Relaxed structures from a DFT study of one Fe atom on free-standing monolayer h-BN with a single B vacancy whose 3 rim atoms are replaced by O

They can include metastable forms and reference structures, such as a clean host or a free molecule. Learned potentials proposed many of the starting structures, and made any amorphous part.

A slab (B35FeN33O3, net moment 2 μB), relaxed in r2SCAN+rVV10:
72
Lattice="14.9964 0 0 -7.4982 12.9873 0 0 0 14" pbc="T T F"
B 4.999 0 6.091
B 7.496 0.001 6.096
B 9.993 0 6.096
N 2.459 1.421 6.084
N 4.985 1.441 6.088
N 7.495 1.443 6.089
N 10.005 1.441 6.085
N 12.53 1.421 6.076
O -0.003 1.531 6.1
B -1.232 2.177 6.094
B 1.225 2.181 6.101
B 3.725 2.152 6.089
B 6.241 2.163 6.089
B 8.75 2.163 6.086
B 11.266 2.151 6.079
N -1.252 3.613 6.079
N 1.246 3.615 6.085
N 3.739 3.598 6.088
N 6.244 3.606 6.086
N 8.747 3.606 6.08
N 11.251 3.598 6.075
B -0.003 4.337 6.089
B 2.498 4.331 6.091
B 4.993 4.324 6.089
B 7.495 4.328 6.083
B 9.998 4.324 6.078
B 12.492 4.33 6.08
N -2.503 5.771 6.082
N -0.003 5.775 6.093
N 2.497 5.772 6.095
N 4.997 5.771 6.09
N 7.495 5.773 6.08
N 9.994 5.771 6.077
B -1.254 6.494 6.092
B 1.248 6.494 6.099
B 3.747 6.492 6.096
B 6.247 6.498 6.086
B 8.743 6.498 6.079
B 11.243 6.492 6.081
N -3.753 7.935 6.083
N -1.253 7.936 6.096
N 1.246 7.936 6.104
N 3.746 7.935 6.1
N 6.249 7.946 6.085
N 8.741 7.946 6.076
B -2.502 8.656 6.092
B -0.003 8.657 6.104
B 2.496 8.656 6.106
B 4.995 8.655 6.097
B 7.495 8.682 6.079
B 9.995 8.655 6.08
N -4.997 10.098 6.08
N -2.499 10.098 6.093
N -0.003 10.1 6.104
N 2.493 10.099 6.108
N 4.99 10.098 6.099
N 7.495 10.143 6.076
B -6.23 10.833 6.095
B -3.745 10.817 6.09
B -1.251 10.822 6.099
B 1.245 10.822 6.106
B 3.739 10.818 6.107
B 6.222 10.837 6.104
O -6.174 12.221 6.102
O 6.167 12.22 6.11
N -3.746 12.261 6.085
N -1.252 12.266 6.095
N 1.246 12.266 6.099
N 3.741 12.261 6.099
B -4.998 12.959 6.101
B 4.997 12.959 6.103
Fe 0.126 0.074 7.925

A slab (B35FeN33O3, net moment 2 μB), relaxed in r2SCAN+rVV10:
72
Lattice="14.9964 0 0 -7.4982 12.9873 0 0 0 14" pbc="T T F"
N 12.534 1.417 5.939
N 2.467 1.415 6.019
N 4.991 1.436 6.033
N 7.5 1.439 6.029
N 10.009 1.436 6.008
O 0.014 1.534 5.953
B 3.729 2.145 6.031
B -1.206 2.175 6.034
B 1.228 2.169 6.006
B 6.245 2.159 6.032
B 8.753 2.16 6.02
B 11.263 2.152 5.99
N -1.246 3.619 6.047
N 1.254 3.611 6.043
N 3.746 3.594 6.04
N 6.25 3.602 6.033
N 8.752 3.602 6.02
N 11.256 3.597 6.01
B -2.496 4.33 6.034
B 2.504 4.326 6.05
B 4.998 4.32 6.041
B 7.5 4.325 6.03
B 10.002 4.323 6.022
N -2.498 5.771 6.043
N 5.003 5.767 6.048
N 7.501 5.77 6.035
N 9.999 5.768 6.032
B -3.747 6.49 6.039
B 6.253 6.495 6.042
B 8.749 6.495 6.035
N -3.746 7.931 6.043
N 6.256 7.943 6.042
N 8.747 7.943 6.036
B -4.994 8.653 6.038
B 7.502 8.682 6.034
N -4.988 10.092 6.035
N -2.492 10.094 6.047
N 4.995 10.091 6.043
N 7.504 10.14 6.024
B -6.22 10.841 6.031
B -3.738 10.814 6.039
B -1.245 10.818 6.049
B 6.231 10.835 6.011
O -6.158 12.211 6.037
O 6.173 12.205 5.961
N -3.738 12.256 6.033
N -1.246 12.261 6.04
N 1.249 12.261 6.041
N 3.739 12.253 6.043
B -5.003 12.949 6.029
B 5.008 12.94 6.024
B -2.495 12.982 6.035
B 0.002 12.983 6.037
B 2.497 12.979 6.031
B 0.005 4.336 6.053
N 0.004 5.774 6.06
N 2.504 5.769 6.06
B -1.247 6.492 6.056
B 1.255 6.491 6.063
B 3.754 6.488 6.058
N -1.246 7.933 6.058
N 1.253 7.932 6.065
N 3.752 7.93 6.061
B -2.495 8.652 6.05
B 0.003 8.653 6.062
B 2.502 8.651 6.063
B 5.001 8.651 6.05
N 0.003 10.096 6.057
N 2.497 10.092 6.058
B 1.25 10.817 6.054
B 3.743 10.81 6.051
Fe 13.137 1.11 8.061

A slab (B35FeN33O3, net moment 2 μB), relaxed in r2SCAN+rVV10:
72
Lattice="14.9964 0 0 -7.4982 12.9873 0 0 0 14" pbc="T T F"
B 5.002 0.022 5.932
B 7.499 0.024 5.933
B 9.995 0.025 5.937
N 2.461 1.442 5.936
N 12.538 1.444 5.939
N 4.988 1.464 5.938
N 7.499 1.467 5.938
N 10.01 1.465 5.938
O 0.001 1.565 5.936
B -1.215 2.196 5.936
B 1.218 2.194 5.936
B 3.724 2.171 5.94
B 6.244 2.186 5.941
B 8.755 2.186 5.938
B 11.274 2.173 5.937
N -1.248 3.638 5.931
N 1.251 3.637 5.934
N 3.743 3.62 5.944
N 6.248 3.628 5.945
N 8.752 3.628 5.937
N 11.257 3.62 5.933
B 4.996 4.346 5.95
B 7.501 4.35 5.941
B 10.004 4.346 5.933
B -2.498 4.353 5.929
B 0.002 4.359 5.93
B 2.5 4.351 5.938
N -2.498 5.794 5.922
N 0.001 5.798 5.923
N 2.5 5.793 5.935
N 7.503 5.794 5.939
N 10 5.793 5.927
B -3.747 6.515 5.922
B -1.249 6.517 5.919
B 1.251 6.515 5.924
B 3.748 6.51 5.949
B 8.75 6.52 5.93
N -3.745 7.957 5.917
N -1.248 7.958 5.914
N 1.247 7.957 5.913
N 3.741 7.953 5.947
N 8.75 7.969 5.923
B -4.992 8.679 5.92
B -2.497 8.679 5.916
B -0.001 8.68 5.914
B 2.493 8.676 5.926
B 7.508 8.708 5.934
N -4.987 10.119 5.921
N -2.493 10.121 5.918
N 0 10.123 5.918
N 2.493 10.121 5.923
N 4.994 10.129 5.936
N 7.505 10.17 5.929
B -3.739 10.841 5.922
B -1.247 10.846 5.921
B 1.246 10.846 5.924
B 3.735 10.85 5.939
B -6.218 10.869 5.926
B 6.239 10.879 5.948
O -6.159 12.237 5.927
O 6.166 12.244 5.944
N -3.74 12.284 5.928
N -1.247 12.289 5.928
N 1.249 12.289 5.931
N 3.742 12.289 5.938
B -5.005 12.977 5.931
B 5.009 12.982 5.942
N 5.001 5.794 5.956
B 6.256 6.517 5.952
N 6.266 7.965 5.954
B 5.003 8.67 6.004
Fe 4.817 9.434 8.087

A slab (B35FeN33O3, net moment 2 μB), relaxed in r2SCAN+rVV10:
72
Lattice="14.9964 0 0 -7.4982 12.9873 0 0 0 14" pbc="T T F"
B 5 0.003 6.094
B 7.497 0.004 6.1
B 9.994 0.003 6.095
N 2.462 1.425 6.076
N 4.987 1.444 6.09
N 7.497 1.446 6.097
N 10.007 1.444 6.091
N 12.532 1.425 6.08
O -0.001 1.536 6.098
B -1.226 2.179 6.102
B 1.224 2.179 6.1
B 3.726 2.155 6.088
B 6.242 2.166 6.097
B 8.752 2.166 6.097
B 11.268 2.155 6.09
N -1.251 3.616 6.102
N 1.248 3.616 6.101
N 3.741 3.602 6.095
N 6.245 3.609 6.098
N 8.748 3.609 6.098
N 11.253 3.601 6.096
B -2.502 4.333 6.104
B -0.001 4.339 6.109
B 2.499 4.333 6.103
B 4.994 4.327 6.1
B 7.497 4.331 6.101
B 9.999 4.327 6.101
N -2.502 5.775 6.109
N -0.001 5.778 6.113
N 2.499 5.775 6.108
N 4.998 5.774 6.104
N 7.497 5.776 6.103
N 9.995 5.774 6.105
B -1.252 6.497 6.114
B 1.25 6.497 6.113
B 3.749 6.495 6.107
B 6.249 6.5 6.105
B 8.745 6.5 6.106
B 11.245 6.495 6.109
N -3.75 7.938 6.107
N -1.251 7.939 6.114
N 1.248 7.939 6.113
N 3.748 7.938 6.106
N 6.251 7.949 6.102
N 8.742 7.949 6.102
B -4.999 8.657 6.103
B -2.5 8.659 6.111
B -0.001 8.661 6.114
B 2.497 8.659 6.109
B 4.996 8.657 6.102
B 7.497 8.684 6.1
N -4.993 10.1 6.094
N -2.498 10.102 6.106
N -0.001 10.104 6.109
N 2.495 10.102 6.105
N 4.991 10.1 6.093
N 7.497 10.147 6.089
B -6.224 10.835 6.105
B -3.743 10.821 6.1
B -1.249 10.826 6.106
B 1.247 10.826 6.106
B 3.74 10.821 6.1
B 6.222 10.835 6.106
O -6.173 12.224 6.098
O 6.17 12.223 6.105
N -3.746 12.265 6.089
N -1.25 12.269 6.099
N 1.248 12.269 6.099
N 3.743 12.265 6.091
B -4.999 12.966 6.097
B 4.996 12.965 6.1
Fe 7.497 12.833 7.924

A slab (B35FeN33O3), relaxed in r2SCAN+rVV10:
72
Lattice="14.9964 0 0 -7.4982 12.9873 0 0 0 14" pbc="T T F"
O 5.592 12.774 5.871
Fe 6.993 12.451 6.882
B 12.405 0.102 7.015
B 6.335 10.784 7.547
N 3.749 12.281 7.476
O -0.023 1.541 7.565
N 12.502 1.492 7.557
B -1.269 2.208 7.65
N 5.051 10.11 7.634
B 3.791 10.848 7.59
N 2.444 1.394 7.749
B 1.213 2.172 7.706
O -6.18 12.154 7.744
B 2.521 12.984 7.696
N 10.007 1.447 7.775
B 3.723 2.134 7.821
B 11.26 2.175 7.78
N 1.251 3.603 7.804
N 3.742 3.58 7.843
B 2.507 4.324 7.843
N 3.78 7.939 7.834
B 2.534 8.67 7.826
B 5.033 8.672 7.804
N 2.539 10.11 7.753
B 1.284 10.824 7.823
N 1.265 12.264 7.82
B -5.001 12.936 7.802
N 4.982 1.424 7.867
N 7.499 1.434 7.886
B 6.246 2.149 7.894
B 8.759 2.154 7.883
N -1.243 3.626 7.858
N 6.248 3.591 7.923
B 0.007 4.34 7.87
B 5 4.31 7.895
N 0.021 5.776 7.942
N 2.517 5.767 7.874
N 5.009 5.756 7.909
B 1.273 6.499 7.906
B 3.77 6.495 7.874
N 1.281 7.941 7.9
N 6.272 7.925 7.927
B 0.031 8.658 7.948
N 0.03 10.099 7.919
N 7.56 10.062 7.904
B -6.189 10.745 7.922
N -3.75 12.243 7.915
N -1.241 12.257 7.921
B -2.492 12.972 7.902
B 0.016 12.979 7.877
N 8.754 3.597 7.977
N 11.257 3.61 7.964
B -2.495 4.334 7.963
B 7.504 4.312 7.983
B 10.007 4.316 8.023
N 7.508 5.755 8.03
B -1.229 6.492 8.012
B 6.261 6.481 7.961
N -1.221 7.933 8.027
B 7.53 8.624 7.998
N -2.469 10.089 8.033
B -3.715 10.797 8.011
B -1.219 10.814 7.958
N -2.479 5.77 8.052
N 10.014 5.757 8.102
B -3.73 6.477 8.105
B 8.763 6.468 8.091
N -3.718 7.918 8.129
N 8.776 7.908 8.111
B -4.969 8.62 8.117
B -2.47 8.645 8.07
N -4.954 10.065 8.068

A slab (B35FeN33O3), relaxed in r2SCAN+rVV10:
72
Lattice="14.9964 0 0 -7.4982 12.9873 0 0 0 14" pbc="T T F"
N 2.474 5.774 5.943
N 4.977 5.761 5.896
B 3.725 6.482 5.893
B 6.228 6.472 5.91
N 3.713 7.923 5.871
N 6.215 7.913 5.891
B 2.465 8.649 5.929
B 4.963 8.624 5.885
N 4.948 10.07 5.936
N 3.734 3.614 6.033
N 6.237 3.601 6.021
B 2.49 4.338 6.033
B 4.985 4.321 5.974
B 7.487 4.317 6.017
N 7.483 5.76 5.97
B 1.223 6.497 5.984
B 8.73 6.486 6.039
N 1.215 7.938 5.97
B 7.461 8.629 6.002
B -0.036 8.662 6.048
N 2.464 10.094 5.968
B 1.214 10.819 6.042
B 3.709 10.802 5.992
N 7.492 1.439 6.114
N 10.01 1.429 6.135
B 6.232 2.159 6.116
B 8.745 2.154 6.106
N 1.237 3.631 6.139
N 8.743 3.595 6.077
B -0.012 4.345 6.128
B 9.991 4.315 6.106
N -2.522 5.771 6.124
N -0.027 5.78 6.054
N 9.982 5.76 6.092
B -1.279 6.503 6.09
B 11.221 6.499 6.125
N -1.286 7.945 6.095
N 8.719 7.929 6.072
N -0.036 10.104 6.079
N 7.431 10.066 6.093
B 6.184 10.749 6.078
N 3.745 12.247 6.086
N 1.236 12.261 6.08
B -0.021 12.984 6.123
B 2.487 12.976 6.099
N 4.984 1.451 6.223
B 11.268 2.138 6.18
B 3.731 2.18 6.219
N -1.257 3.608 6.196
N 11.249 3.584 6.159
B 12.484 4.329 6.157
N -3.786 7.944 6.164
B -2.539 8.674 6.171
B 9.958 8.676 6.194
N -2.544 10.115 6.243
B -1.29 10.828 6.174
N -1.27 12.269 6.178
B 4.996 12.94 6.198
B 4.972 0.001 6.302
N 12.548 1.398 6.252
B -1.218 2.177 6.295
O 6.176 12.158 6.255
O 0.018 1.546 6.437
N 2.489 1.497 6.443
B 1.264 2.213 6.35
N -5.056 10.115 6.363
B -3.796 10.852 6.408
B 8.656 10.789 6.451
N -3.755 12.286 6.521
B 2.587 0.107 6.984
Fe -6.997 12.456 7.117
O -5.596 12.779 8.129
